Relaxed point defects in Sr4Cu2O7 (P21/c)

Each is one defect in a periodic cell, named by the atoms that it adds and removes. Nearby atoms may have rearranged, and its site needn't be the most stable one. Unless it was free, the lattice is the bulk crystal's, which may come from another functional.

Sr in place of one O atom (Cu16O55Sr33, charge +2), loosely relaxed in r2SCAN:
104
Lattice="0 10.897 0 -2.3989 5.4485 -9.8328 -13.4217 0 0.0065" pbc="T T T"
O -2.568 5.446 -9.778
O -9.13 16.335 -9.815
O -11.542 9.465 -9.459
O -11.345 14.876 -9.465
O -4.688 14.818 -9.449
Sr -13.894 8.732 -9.341
O -4.724 9.326 -9.341
Sr -11.271 6.598 -9.212
Sr -4.676 6.706 -9.22
Sr -4.625 12.081 -9.208
Sr -11.29 12.239 -9.191
Cu -9.739 9.494 -8.684
Cu -9.628 14.942 -8.663
Cu -2.98 14.863 -8.662
Cu -3.133 9.342 -8.386
O -7.965 9.402 -7.982
O -7.871 14.859 -7.963
O -14.633 14.751 -7.938
Sr -8.094 6.704 -7.808
Sr -14.836 12.144 -7.776
Sr -8.102 12.109 -7.847
O -10.185 8.128 -7.614
O -3.459 13.511 -7.561
O -10.105 13.591 -7.566
Sr -14.844 6.328 -7.541
O -14.995 8.876 -7.403
O -10.316 10.862 -7.169
O -10.342 5.408 -7.111
O -3.659 5.426 -7.094
O -3.625 10.745 -7.127
Sr -12.341 3.882 -6.934
Sr -5.631 3.887 -6.925
O -12.562 6.717 -6.764
O -5.808 6.809 -6.81
Sr -12.342 9.466 -6.762
Sr -5.765 9.453 -6.85
O -12.566 12.089 -6.81
O -5.878 12.09 -6.767
Cu -10.797 6.817 -6.077
Cu -10.793 12.206 -6.074
Cu -4.091 12.177 -6.059
Cu -4.117 6.774 -5.996
Sr -9.027 3.974 -5.598
Sr -9.086 9.511 -5.544
Sr -2.437 3.921 -5.411
O -9.049 6.823 -5.311
Sr -2.439 9.551 -5.278
O -9.073 12.175 -5.271
O -2.434 6.672 -5.184
O -2.362 12.143 -5.233
O -11.291 8.306 -4.96
O -4.571 8.23 -4.942
O -11.412 13.479 -4.873
O -4.591 13.587 -4.877
O -13.526 4.115 -4.567
O -6.774 4.177 -4.585
O -6.835 9.617 -4.516
O -13.536 9.702 -4.501
Sr -6.768 6.897 -4.315
Sr -13.539 7.002 -4.307
Sr -13.518 12.33 -4.28
Sr -6.768 12.332 -4.319
Cu -11.755 4.126 -3.944
Cu -5.059 4.106 -3.751
Cu -5.114 9.548 -3.695
Cu -11.817 9.66 -3.732
O -9.932 4.161 -3.355
Sr -10.165 7.274 -3.109
O -10.035 9.748 -3.058
O -3.295 4.166 -3.002
O -12.117 5.633 -3.031
O -3.361 9.621 -2.928
Sr -10.225 12.393 -2.903
Sr -3.53 6.903 -2.828
Sr -3.533 12.405 -2.847
O -5.545 5.479 -2.686
O -5.575 10.933 -2.652
O -12.281 10.993 -2.622
O -5.724 2.734 -2.227
O -12.545 8.232 -2.229
O -5.802 8.182 -2.211
Sr -7.675 4.172 -2.114
Sr -7.776 9.699 -1.996
Sr -0.953 4.194 -1.914
O -8.065 6.869 -1.882
Sr -1.094 9.663 -1.937
O -7.985 1.504 -1.833
O -1.189 1.561 -1.84
O -12.226 2.87 -1.827
O -1.26 6.798 -1.75
Sr -10.69 4.981 -1.348
Cu -6.276 6.804 -1.15
Cu -12.897 1.323 -1.054
Cu -6.216 1.381 -1.142
Cu -12.9 6.855 -1.093
Sr -4.555 4.145 -0.568
Sr -11.267 9.562 -0.573
Sr -4.562 9.572 -0.564
O -4.5 1.413 -0.336
O -4.546 6.848 -0.323
O -11.166 7.072 -0.348
O -11.233 1.097 -0.148
O -13.081 5.325 0.004
O -6.809 5.391 -0.042

Sr in place of one O atom (Cu16O55Sr33, charge +4), loosely relaxed in r2SCAN:
104
Lattice="0 10.897 0 -2.3989 5.4485 -9.8328 -13.4217 0 0.0065" pbc="T T T"
O -2.408 5.476 -9.775
O -15.782 10.883 -9.804
O -9.041 5.551 -9.738
O -4.581 14.872 -9.46
O -11.327 9.519 -9.447
O -4.63 9.488 -9.449
O -11.312 15.015 -9.376
Sr -4.51 12.123 -9.273
Sr -11.316 6.753 -9.175
Sr -4.533 6.771 -9.23
Sr -11.317 12.265 -9.195
Cu -2.856 14.959 -8.652
Cu -2.895 9.513 -8.637
Cu -9.654 9.64 -8.632
Cu -9.578 15.004 -8.604
Sr -7.987 7.244 -8.213
O -7.839 9.612 -8.013
O -7.764 14.737 -8.038
O -14.563 9.397 -7.925
O -14.539 14.913 -7.911
Sr -14.752 6.69 -7.775
Sr -14.731 12.103 -7.788
Sr -8.052 12.164 -7.795
O -10.104 8.202 -7.572
O -3.37 8.151 -7.558
O -3.289 13.544 -7.617
O -10.091 13.628 -7.522
O -3.628 5.417 -7.119
O -10.294 10.892 -7.15
O -3.518 10.852 -7.127
Sr -5.391 14.568 -7.079
Sr -12.302 4 -6.865
O -10.003 5.402 -6.933
Sr -12.331 9.422 -6.882
Sr -5.56 9.482 -6.911
O -12.374 6.63 -6.754
O -5.864 6.853 -6.816
O -12.527 12.12 -6.766
O -5.78 12.098 -6.747
Sr -7.579 5.388 -6.257
Cu -4.065 6.813 -6.061
Cu -10.625 6.849 -6.02
Cu -10.821 12.172 -6.022
Cu -4.016 12.184 -6.014
Sr -2.335 4.016 -5.494
Sr -2.331 9.446 -5.48
Sr -9.094 9.556 -5.416
O -2.333 6.717 -5.279
Sr -9.343 3.584 -5.213
O -9.082 12.103 -5.181
O -2.347 12.133 -5.196
O -8.949 6.981 -5.128
O -4.54 2.755 -4.896
O -11.286 8.195 -4.893
O -4.553 8.183 -4.823
O -11.4 13.484 -4.788
O -6.862 4.078 -4.503
O -13.512 4.204 -4.512
O -13.492 9.622 -4.518
O -6.751 9.668 -4.447
Sr -13.416 6.898 -4.308
Sr -13.515 12.305 -4.251
Sr -6.711 12.316 -4.282
Sr -6.724 7.234 -4.153
Cu -5.09 4.171 -3.76
Cu -11.831 4.099 -3.678
Cu -11.789 9.577 -3.7
Cu -5.017 9.611 -3.714
O -3.339 4.279 -3.055
O -10.048 4.177 -2.976
Sr -3.355 6.901 -2.97
O -10.025 9.685 -2.98
O -3.329 9.583 -2.947
Sr -3.48 12.424 -2.87
Sr -10.217 7.008 -2.827
Sr -10.291 12.343 -2.758
O -12.231 5.517 -2.651
O -5.574 5.635 -2.7
O -12.289 10.918 -2.6
O -5.526 10.865 -2.549
O -5.727 2.812 -2.255
O -12.448 2.779 -2.153
O -12.421 8.218 -2.194
Sr -7.78 4.196 -1.993
Sr -1.027 4.217 -1.986
Sr -1.036 9.662 -1.971
O -7.768 7.306 -1.865
Sr -7.853 9.861 -1.9
O -7.954 1.539 -1.823
O -1.25 1.5 -1.819
O -1.214 6.913 -1.849
Cu -6.18 1.438 -1.182
Cu -12.912 1.404 -1.098
Cu -12.876 6.835 -1.135
Cu -6.136 6.869 -1.147
Sr -4.474 4.269 -0.663
Sr -11.224 4.19 -0.54
O -4.454 7.015 -0.47
Sr -11.249 9.632 -0.516
Sr -4.433 9.715 -0.534
O -4.417 1.538 -0.441
O -11.181 1.438 -0.295
O -11.161 6.917 -0.323
O -6.793 5.496 -0.057

Sr in place of one O atom (Cu16O55Sr33, charge +3, atomic moments summing to 0.9 μB), loosely relaxed in r2SCAN:
104
Lattice="0 10.897 0 -2.3989 5.4485 -9.8328 -13.4217 0 0.0065" pbc="T T T"
O -2.402 5.476 -9.77
O -15.781 10.884 -9.804
O -9.043 5.553 -9.732
O -11.341 9.502 -9.466
O -4.63 9.488 -9.453
O -4.579 14.879 -9.455
O -11.316 15.024 -9.373
Sr -4.519 12.132 -9.28
Sr -11.306 6.769 -9.155
Sr -4.539 6.767 -9.23
Sr -11.295 12.252 -9.213
Cu -9.653 9.622 -8.668
Cu -2.893 9.51 -8.643
Cu -9.577 15.001 -8.605
Cu -2.854 14.96 -8.648
Sr -7.984 7.244 -8.211
O -7.829 9.604 -8.03
O -7.764 14.74 -8.028
O -14.559 9.39 -7.926
O -14.535 14.909 -7.907
Sr -14.747 6.687 -7.768
Sr -14.728 12.096 -7.789
Sr -8.055 12.153 -7.826
O -3.369 8.147 -7.563
O -10.082 8.216 -7.575
O -3.289 13.544 -7.616
O -10.088 13.621 -7.532
O -10.294 10.886 -7.16
O -3.629 5.414 -7.111
O -3.52 10.856 -7.119
Sr -5.397 14.567 -7.074
Sr -12.292 4.001 -6.864
O -10.022 5.387 -6.899
Sr -12.313 9.411 -6.894
Sr -5.561 9.485 -6.918
O -5.863 6.852 -6.817
O -12.526 12.114 -6.771
O -5.783 12.099 -6.751
O -12.387 6.626 -6.748
Sr -7.593 5.404 -6.253
Cu -4.065 6.812 -6.057
Cu -10.64 6.828 -5.987
Cu -10.82 12.165 -6.027
Cu -4.018 12.186 -6.011
Sr -2.338 4.012 -5.487
Sr -2.33 9.446 -5.487
Sr -9.096 9.543 -5.436
O -2.333 6.718 -5.273
Sr -9.346 3.573 -5.211
O -9.079 12.093 -5.188
O -2.342 12.138 -5.194
O -8.955 6.976 -5.109
O -4.549 2.743 -4.898
O -11.287 8.205 -4.891
O -4.555 8.18 -4.822
O -11.399 13.477 -4.787
O -6.874 4.078 -4.507
O -13.515 4.199 -4.51
O -13.498 9.622 -4.517
O -6.749 9.669 -4.455
Sr -13.406 6.896 -4.309
Sr -13.508 12.305 -4.255
Sr -6.716 12.316 -4.282
Sr -6.738 7.23 -4.136
Cu -5.096 4.169 -3.762
Cu -11.828 4.097 -3.68
Cu -11.79 9.583 -3.701
Cu -5.017 9.613 -3.718
O -3.335 4.281 -3.057
O -10.047 4.174 -2.975
Sr -3.364 6.901 -2.95
O -3.325 9.592 -2.953
O -10.027 9.697 -2.983
Sr -3.49 12.438 -2.869
Sr -10.209 7.024 -2.825
Sr -10.288 12.346 -2.76
O -12.229 5.513 -2.652
O -5.568 5.622 -2.703
O -12.291 10.92 -2.598
O -5.527 10.864 -2.55
O -12.453 2.779 -2.155
O -5.732 2.816 -2.249
O -12.418 8.221 -2.189
Sr -7.78 4.215 -1.979
Sr -1.032 4.225 -1.985
Sr -1.033 9.663 -1.969
O -1.208 6.919 -1.853
O -7.791 7.32 -1.884
Sr -7.853 9.843 -1.894
O -7.958 1.534 -1.824
O -1.253 1.5 -1.817
Cu -6.183 1.438 -1.18
Cu -6.131 6.893 -1.154
Cu -12.912 1.408 -1.092
Cu -12.872 6.838 -1.133
Sr -4.484 4.303 -0.665
Sr -11.22 4.189 -0.541
O -4.418 7.052 -0.487
Sr -11.245 9.632 -0.513
Sr -4.436 9.693 -0.527
O -4.416 1.535 -0.442
O -11.178 1.44 -0.293
O -11.159 6.916 -0.319
O -6.781 5.502 -0.039

Sr in place of one O atom (Cu16O55Sr33, charge +1, atomic moments summing to 1 μB), loosely relaxed in r2SCAN:
104
Lattice="0 10.897 0 -2.3989 5.4485 -9.8328 -13.4217 0 0.0065" pbc="T T T"
O -15.511 10.796 -9.819
O -9.114 16.321 -9.82
O -2.514 16.291 -9.751
O -11.534 9.478 -9.466
O -4.706 14.846 -9.46
O -11.333 14.862 -9.464
Sr -13.873 8.688 -9.363
Sr -4.643 6.693 -9.259
O -4.724 9.324 -9.337
Sr -11.248 6.588 -9.201
Sr -4.615 12.072 -9.21
Sr -11.303 12.236 -9.191
Cu -9.739 9.498 -8.685
Cu -9.621 14.933 -8.664
Cu -2.988 14.866 -8.655
Cu -3.119 9.339 -8.394
O -7.965 9.399 -7.982
O -7.866 14.85 -7.962
O -14.623 14.743 -7.902
Sr -8.09 6.701 -7.81
Sr -14.847 12.143 -7.768
Sr -8.102 12.104 -7.848
Sr -14.829 6.32 -7.571
O -10.184 8.136 -7.608
O -3.47 13.495 -7.573
O -10.104 13.586 -7.565
O -14.975 8.89 -7.41
O -10.322 10.865 -7.165
O -10.328 5.409 -7.1
O -3.655 5.424 -7.106
O -3.641 10.724 -7.113
Sr -12.337 3.89 -6.922
Sr -5.623 3.88 -6.938
Sr -5.765 9.441 -6.856
O -5.814 6.795 -6.813
Sr -12.355 9.467 -6.764
O -12.568 12.096 -6.803
O -5.896 12.07 -6.759
O -12.555 6.711 -6.746
Cu -10.791 6.823 -6.069
Cu -10.796 12.207 -6.066
Cu -4.119 6.766 -6.004
Cu -4.106 12.157 -6.049
Sr -9.025 3.966 -5.596
Sr -9.096 9.518 -5.537
Sr -2.437 3.912 -5.428
O -9.04 6.842 -5.307
Sr -2.441 9.544 -5.281
O -9.073 12.179 -5.268
O -2.435 6.67 -5.195
O -2.372 12.13 -5.228
O -11.291 8.309 -4.963
O -4.581 8.217 -4.939
O -11.407 13.475 -4.858
O -4.599 13.596 -4.893
O -13.528 4.117 -4.567
O -6.781 4.175 -4.585
O -6.842 9.611 -4.517
O -13.543 9.715 -4.505
Sr -6.769 6.893 -4.315
Sr -13.545 7.016 -4.31
Sr -13.534 12.339 -4.262
Sr -6.772 12.331 -4.319
Cu -11.751 4.136 -3.944
Cu -5.064 4.104 -3.755
Cu -5.12 9.543 -3.699
Cu -11.822 9.672 -3.725
O -9.916 4.19 -3.364
O -12.1 5.667 -3.062
Sr -10.169 7.289 -3.098
O -10.032 9.761 -3.053
O -3.302 4.171 -3.012
O -3.369 9.609 -2.933
Sr -10.243 12.411 -2.856
Sr -3.538 12.402 -2.863
Sr -3.528 6.898 -2.833
O -5.547 5.477 -2.688
O -5.583 10.927 -2.654
O -12.294 11.012 -2.606
O -5.729 2.737 -2.225
O -12.552 8.244 -2.23
O -5.806 8.18 -2.213
Sr -7.682 4.178 -2.109
Sr -7.782 9.702 -1.993
O -1.27 1.537 -1.867
Sr -0.941 4.165 -1.913
O -8.064 6.872 -1.877
Sr -1.095 9.691 -1.929
O -7.978 1.505 -1.831
O -12.185 2.956 -1.83
O -1.268 6.796 -1.759
Sr -10.727 4.976 -1.354
Cu -12.888 1.323 -1.094
Cu -6.213 1.381 -1.141
Cu -6.275 6.804 -1.148
Cu -12.91 6.865 -1.095
Sr -4.548 4.138 -0.572
Sr -11.282 9.579 -0.552
Sr -4.56 9.572 -0.57
O -4.503 1.419 -0.331
O -4.542 6.846 -0.325
O -11.176 7.075 -0.343
O -11.134 1.078 -0.128
O -6.802 5.392 -0.04

Sr in place of one Cu atom (Cu15O56Sr33, charge -1), relaxed in r2SCAN:
104
Lattice="0 10.897 0 -2.3989 5.4485 -9.8328 -13.4217 0 0.0065" pbc="T T T"
O -4.64 14.794 -9.558
O -4.631 9.419 -9.493
O -11.355 9.483 -9.507
O -11.352 14.914 -9.486
Sr -4.576 12.087 -9.252
Sr -11.3 12.175 -9.254
Sr -11.331 6.744 -9.225
Sr -4.611 6.665 -9.148
Cu -2.915 9.441 -8.665
Cu -9.644 9.525 -8.701
Cu -2.883 14.841 -8.74
Cu -9.63 14.957 -8.697
O -14.569 9.371 -7.96
O -7.892 9.454 -7.99
O -14.506 14.722 -8.014
O -7.867 14.838 -8.017
Sr -8.155 6.711 -7.864
Sr -14.748 12.042 -7.837
Sr -8.066 12.109 -7.838
Sr -14.82 6.627 -7.724
O -3.341 13.436 -7.685
O -3.391 8.068 -7.59
O -10.142 8.183 -7.601
O -10.087 13.58 -7.626
O -3.48 5.201 -7.294
O -10.296 10.875 -7.171
O -10.3 5.405 -7.133
O -3.58 10.79 -7.148
Sr -5.599 14.71 -7.071
Sr -12.294 3.928 -6.937
O -6.087 6.784 -6.893
Sr -5.619 9.31 -6.932
Sr -12.328 9.392 -6.92
O -12.506 6.687 -6.784
O -12.516 12.138 -6.77
O -5.817 12.107 -6.798
Cu -10.766 6.782 -6.064
Cu -10.751 12.232 -6.08
Cu -4.048 12.167 -6.08
Sr -2.263 3.805 -5.617
Sr -4.218 6.352 -5.578
Sr -9.048 4.022 -5.533
Sr -2.352 9.386 -5.484
Sr -9.087 9.49 -5.53
O -2.315 12.144 -5.272
O -9.024 12.178 -5.283
O -9.08 6.724 -5.226
O -2.033 6.927 -5.115
O -4.544 13.619 -4.964
O -11.229 8.225 -4.941
O -11.226 13.618 -4.914
O -4.596 8.434 -4.824
O -13.467 4.12 -4.573
O -6.755 4.179 -4.625
O -13.454 9.674 -4.557
O -6.839 9.709 -4.515
Sr -13.341 6.901 -4.291
Sr -6.885 7.069 -4.276
Sr -13.438 12.316 -4.306
Sr -6.752 12.379 -4.333
Cu -11.751 4.102 -3.76
Cu -5.049 4.116 -3.806
Cu -11.75 9.588 -3.754
Cu -5.097 9.718 -3.709
O -9.987 4.211 -3.065
O -3.278 4.225 -3.146
O -9.989 9.671 -3.05
O -3.318 9.773 -2.974
O -5.444 5.62 -2.883
Sr -10.231 6.955 -2.88
Sr -10.215 12.41 -2.897
Sr -3.507 12.42 -2.881
Sr -3.439 7.153 -2.745
O -12.22 10.939 -2.662
O -12.225 5.441 -2.646
O -5.58 11.049 -2.632
O -12.442 2.745 -2.217
O -5.743 2.85 -2.224
O -12.411 8.203 -2.199
O -5.746 8.282 -2.177
Sr -1.037 4.217 -2.057
Sr -7.762 4.257 -2.044
Sr -7.772 9.743 -2.001
Sr -1.025 9.682 -2.006
O -1.256 1.465 -1.862
O -7.968 6.958 -1.881
O -7.998 1.575 -1.85
O -1.22 6.928 -1.807
Cu -6.201 6.869 -1.159
Cu -12.913 1.373 -1.138
Cu -6.232 1.477 -1.143
Cu -12.887 6.817 -1.125
Sr -11.236 4.134 -0.587
Sr -4.511 4.18 -0.593
Sr -11.23 9.624 -0.57
Sr -4.543 9.718 -0.586
O -4.507 1.502 -0.351
O -4.477 6.876 -0.359
O -11.19 1.423 -0.332
O -11.161 6.833 -0.343
O -6.71 5.438 -0.058
O -6.757 0.031 -0.025
O -13.409 5.375 -0.002
O -13.413 10.867 0.002

Cu in place of one O atom (Cu17O55Sr32, charge +1), loosely relaxed in r2SCAN:
104
Lattice="0 10.897 0 -2.3989 5.4485 -9.8328 -13.4217 0 0.0065" pbc="T T T"
O -9.132 5.46 -9.814
O -2.374 5.477 -9.718
O -11.398 9.491 -9.5
O -11.364 14.909 -9.468
O -4.659 14.908 -9.48
O -4.689 9.279 -9.355
Sr -11.294 6.707 -9.225
Sr -4.62 6.707 -9.229
Sr -4.61 12.11 -9.246
Sr -11.305 12.193 -9.238
Cu -14.242 8.126 -9.03
Cu -9.673 9.518 -8.684
Cu -2.955 14.884 -8.685
Cu -9.635 14.956 -8.67
Cu -3.008 9.439 -8.552
O -7.917 9.411 -7.969
O -7.873 14.862 -7.965
O -14.609 14.719 -7.945
Sr -8.084 6.691 -7.807
Sr -14.803 12.101 -7.816
Sr -8.091 12.123 -7.828
O -14.729 9.229 -7.695
O -10.139 8.142 -7.615
O -3.454 13.524 -7.591
O -10.104 13.586 -7.596
Sr -14.795 6.207 -7.415
O -3.599 10.726 -7.163
O -10.302 10.868 -7.156
O -10.299 5.412 -7.125
O -3.648 5.411 -7.056
Sr -12.298 3.887 -6.936
Sr -5.642 3.892 -6.922
Sr -12.322 9.42 -6.903
Sr -5.73 9.467 -6.896
O -5.794 6.798 -6.803
O -12.544 12.124 -6.782
O -5.853 12.088 -6.786
O -12.536 6.649 -6.73
Cu -10.776 6.785 -6.057
Cu -10.779 12.219 -6.068
Cu -4.079 12.158 -6.076
Cu -4.102 6.802 -6.01
Sr -9.082 3.998 -5.519
Sr -9.11 9.476 -5.51
Sr -2.45 3.845 -5.42
Sr -2.372 9.542 -5.373
O -9.042 6.782 -5.272
O -2.342 12.139 -5.253
O -9.062 12.179 -5.257
O -2.394 6.786 -5.23
O -4.551 8.274 -4.991
O -11.299 8.224 -4.932
O -11.294 13.61 -4.906
O -4.604 13.577 -4.886
O -13.552 4.165 -4.607
O -6.804 4.178 -4.584
O -6.826 9.624 -4.54
O -13.51 9.69 -4.543
Sr -6.78 6.916 -4.303
Sr -13.492 6.998 -4.271
Sr -6.775 12.341 -4.316
Sr -13.464 12.352 -4.306
Cu -5.09 4.111 -3.758
Cu -11.821 4.151 -3.832
Cu -11.787 9.63 -3.752
Cu -5.1 9.578 -3.737
O -10.032 4.269 -3.137
O -3.315 4.182 -3.038
Sr -10.226 7.07 -2.963
O -10.021 9.701 -3.049
O -3.334 9.664 -3.006
Sr -3.537 6.949 -2.86
Sr -10.23 12.421 -2.904
Sr -3.548 12.387 -2.867
O -12.266 5.558 -2.792
O -5.552 5.496 -2.698
O -5.576 10.939 -2.661
O -12.254 10.981 -2.644
O -12.463 2.804 -2.206
O -5.752 2.767 -2.216
O -5.752 8.214 -2.231
O -12.492 8.262 -2.233
Sr -7.754 4.24 -2.04
Sr -7.782 9.687 -2
Sr -1.064 9.69 -1.974
Sr -1.061 4.23 -1.948
O -7.998 6.947 -1.869
O -7.987 1.503 -1.846
O -1.288 1.475 -1.829
O -1.303 6.936 -1.84
Cu -6.228 6.846 -1.155
Cu -12.956 1.405 -1.139
Cu -6.221 1.396 -1.146
Cu -12.948 6.894 -1.138
Sr -11.11 4.518 -0.905
Sr -4.539 4.159 -0.572
Sr -11.25 9.599 -0.592
Sr -4.551 9.612 -0.576
O -11.193 1.446 -0.351
O -11.191 6.958 -0.364
O -4.49 1.426 -0.342
O -4.502 6.886 -0.342
O -6.737 5.443 -0.014
O -13.38 5.493 -0.016

Cu in place of one O atom (Cu17O55Sr32, charge +3), loosely relaxed in r2SCAN:
104
Lattice="0 10.897 0 -2.3989 5.4485 -9.8328 -13.4217 0 0.0065" pbc="T T T"
O -15.803 10.896 -9.824
O -9.15 5.581 -9.745
O -4.623 9.463 -9.469
O -4.639 14.885 -9.486
O -11.309 9.498 -9.437
O -11.364 14.951 -9.405
Sr -4.544 6.726 -9.273
Sr -4.553 12.142 -9.28
Sr -11.317 12.198 -9.189
Sr -11.364 6.833 -9.135
Cu -2.888 9.508 -8.67
Cu -2.908 14.939 -8.678
Cu -9.604 9.532 -8.618
Cu -9.617 14.989 -8.634
O -14.552 9.414 -7.953
O -7.836 9.429 -7.959
O -14.573 14.842 -7.96
O -7.843 14.863 -7.984
Sr -8.053 6.718 -7.862
Sr -14.748 6.67 -7.824
Sr -14.753 12.115 -7.812
Sr -8.048 12.132 -7.789
O -3.351 8.133 -7.601
O -3.373 13.549 -7.618
O -10.071 13.595 -7.581
O -10.085 8.149 -7.521
O -3.511 5.371 -7.163
O -3.561 10.833 -7.15
O -10.274 5.424 -7.133
O -10.251 10.879 -7.14
O -5.722 6.656 -6.97
Sr -5.568 9.378 -6.965
Sr -5.544 14.755 -7.009
Sr -12.325 3.958 -6.908
Sr -12.324 9.45 -6.878
O -12.486 6.73 -6.761
O -12.489 12.141 -6.777
O -5.806 12.085 -6.735
Cu -10.72 6.808 -6.069
Cu -3.982 6.766 -6.134
Cu -10.732 12.237 -6.059
Cu -4.029 12.189 -6.059
Sr -9.105 3.95 -5.509
Sr -2.33 3.971 -5.516
Sr -2.342 9.437 -5.518
Sr -9.095 9.465 -5.462
O -9.003 6.724 -5.271
O -2.298 6.727 -5.288
O -2.323 12.119 -5.253
O -9.006 12.184 -5.241
O -11.268 2.731 -4.911
O -4.647 8.063 -4.895
O -11.227 8.177 -4.876
O -4.489 13.604 -4.886
Sr -6.66 6.423 -4.824
O -6.76 4.019 -4.611
O -13.487 4.188 -4.554
O -13.495 9.616 -4.554
O -6.828 9.405 -4.405
Sr -13.431 6.902 -4.322
Sr -13.457 12.348 -4.318
Sr -6.716 12.343 -4.306
Cu -11.769 4.139 -3.757
Cu -5.044 4.096 -3.762
Cu -5.066 9.464 -3.722
Cu -11.785 9.581 -3.736
O -9.995 4.241 -3.054
Cu -7.214 8.204 -3.082
O -3.31 4.232 -3.04
Sr -3.399 6.847 -2.988
O -3.363 9.523 -3.006
O -10.033 9.708 -3.019
Sr -10.238 6.957 -2.885
Sr -3.494 12.353 -2.896
Sr -10.272 12.473 -2.898
O -5.588 5.564 -2.765
O -12.234 5.501 -2.675
O -12.263 10.95 -2.674
O -5.586 10.787 -2.597
O -12.433 2.779 -2.213
O -5.679 2.769 -2.248
O -12.436 8.218 -2.221
Sr -7.761 4.192 -2.006
Sr -1.025 4.213 -2.014
Sr -1.051 9.658 -2.016
O -1.249 1.486 -1.886
O -1.232 6.92 -1.871
O -7.961 1.656 -1.806
O -7.86 7.077 -1.844
Sr -8.068 10.166 -1.736
Cu -12.909 1.394 -1.158
Cu -12.893 6.839 -1.155
Cu -6.136 6.777 -1.194
Cu -6.176 1.46 -1.122
Sr -4.479 4.143 -0.592
Sr -11.226 4.194 -0.569
O -4.47 7.008 -0.509
Sr -11.283 9.618 -0.546
Sr -4.502 9.68 -0.536
O -4.457 1.453 -0.361
O -11.165 6.895 -0.352
O -11.187 1.44 -0.35
O -6.707 5.437 -0.011
O -0.004 10.886 -0.01

Cu in place of one O atom (Cu17O55Sr32, charge +2, atomic moments summing to 0.9 μB), loosely relaxed in r2SCAN:
104
Lattice="0 10.897 0 -2.3989 5.4485 -9.8328 -13.4217 0 0.0065" pbc="T T T"
O -9.131 5.458 -9.815
O -2.376 5.483 -9.71
O -11.4 9.492 -9.496
O -11.361 14.909 -9.465
O -4.653 14.904 -9.483
O -4.663 9.295 -9.359
Sr -11.289 6.711 -9.225
Sr -4.635 6.676 -9.241
Sr -11.302 12.196 -9.241
Sr -4.622 12.157 -9.241
Cu -14.242 8.123 -9.029
Cu -9.674 9.518 -8.684
Cu -2.952 14.891 -8.685
Cu -9.634 14.955 -8.666
Cu -2.996 9.537 -8.614
O -7.917 9.42 -7.972
O -7.872 14.861 -7.96
O -14.609 14.713 -7.949
Sr -8.085 6.698 -7.807
Sr -14.798 12.125 -7.807
Sr -8.097 12.125 -7.826
O -14.76 9.24 -7.72
O -10.14 8.146 -7.61
O -3.453 13.54 -7.59
O -10.104 13.584 -7.593
Sr -14.778 6.185 -7.416
O -10.305 10.867 -7.157
O -10.297 5.411 -7.128
O -3.646 5.42 -7.061
O -3.604 10.749 -7.147
Sr -12.291 3.883 -6.935
Sr -5.646 3.906 -6.918
Sr -12.323 9.417 -6.905
Sr -5.755 9.476 -6.875
O -5.784 6.811 -6.818
O -12.55 12.117 -6.778
O -5.844 12.094 -6.778
O -12.535 6.647 -6.731
Cu -10.774 6.782 -6.059
Cu -10.783 12.217 -6.067
Cu -4.088 12.162 -6.064
Cu -4.098 6.812 -6.017
Sr -9.082 3.995 -5.513
Sr -9.111 9.472 -5.508
Sr -2.452 3.851 -5.42
Sr -2.368 9.547 -5.352
O -9.045 6.773 -5.271
O -2.36 12.145 -5.253
O -9.067 12.172 -5.259
O -2.389 6.796 -5.242
O -4.546 8.283 -4.998
O -11.299 8.222 -4.931
O -11.302 13.605 -4.901
O -4.606 13.556 -4.892
O -13.557 4.163 -4.6
O -6.792 4.189 -4.582
O -6.825 9.634 -4.538
O -13.513 9.674 -4.527
Sr -6.78 6.924 -4.314
Sr -13.488 6.988 -4.285
Sr -13.469 12.346 -4.303
Sr -6.79 12.341 -4.304
Cu -11.822 4.147 -3.828
Cu -5.089 4.109 -3.757
Cu -11.798 9.604 -3.732
Cu -5.101 9.58 -3.734
O -10.035 4.262 -3.136
O -3.321 4.19 -3.043
Sr -10.216 7.051 -2.968
O -10.034 9.684 -3.038
O -3.336 9.67 -3.002
Sr -3.527 6.962 -2.87
Sr -10.228 12.408 -2.913
Sr -3.548 12.386 -2.854
O -12.271 5.552 -2.784
O -5.548 5.496 -2.697
O -5.579 10.936 -2.655
O -12.261 10.963 -2.633
O -12.459 2.796 -2.207
O -5.751 2.766 -2.218
O -5.748 8.206 -2.24
O -12.486 8.255 -2.233
Sr -7.754 4.228 -2.039
Sr -1.057 4.222 -1.987
Sr -7.785 9.679 -1.998
Sr -1.074 9.692 -1.978
O -7.987 6.934 -1.875
O -7.987 1.498 -1.849
O -1.284 1.476 -1.828
O -1.288 6.934 -1.828
Cu -6.221 6.838 -1.163
Cu -12.954 1.399 -1.143
Cu -6.223 1.396 -1.146
Cu -12.946 6.887 -1.138
Sr -11.093 4.511 -0.91
Sr -4.548 4.158 -0.573
Sr -11.242 9.601 -0.581
Sr -4.558 9.611 -0.574
O -4.495 6.878 -0.351
O -11.204 6.958 -0.367
O -11.195 1.446 -0.348
O -4.49 1.429 -0.342
O -6.736 5.444 -0.015
O -13.359 5.454 0.001
